Relaxed crystal structures

MgZrOsSn (F-43m), relaxed in r2SCAN:
{"group": "F-43m", "cell": {"a": 6.587}, "sites": [["Zr", "4a", 0, 0, 0], ["Sn", "4b", 0.5, 0.5, 0.5], ["Os", "4c", 0.25, 0.25, 0.25], ["Mg", "4d", 0.75, 0.75, 0.75]]}

MgZrRhGa (F-43m), relaxed in r2SCAN:
{"group": "F-43m", "cell": {"a": 6.399}, "sites": [["Zr", "4a", 0, 0, 0], ["Ga", "4b", 0.5, 0.5, 0.5], ["Rh", "4c", 0.25, 0.25, 0.25], ["Mg", "4d", 0.75, 0.75, 0.75]]}
